Relaxed surfaces of Si3As4O12 (C2)

Miller indices refer to the conventional cell with roughly a = 8.6 Å, b = 4.7 Å, c = 13.6 Å, beta = 98.4°. A slab's termination, or an adsorbate's site, needn't be the most stable one. Unless it was free, the lattice is the bulk crystal's, which may come from another functional.

A (001) slab (4 As, 12 O and 3 Si atoms), relaxed in r2SCAN:
19
Lattice="4.8675 0 0 -2.4338 4.4315 0 0 0 25.9513" pbc="T T F"
O 0.362 3.091 6.731
As -0.644 4.264 7.236
O -1.308 3.626 8.761
As -0.846 1.927 9.225
O 0.749 2.365 9.845
O 3.171 1.902 10.775
Si 1.611 2.117 11.204
O 1.051 0.826 11.975
O 1.561 3.421 12.157
Si 0.09 0 12.976
O 3.995 1.01 13.795
O -1.383 3.606 13.976
Si -0.823 2.314 14.747
O 0.737 2.529 15.176
O 3.183 2.067 16.106
As 1.588 2.504 16.727
O 1.125 0.806 17.19
As 1.79 0.168 18.715
O 2.795 1.34 19.22
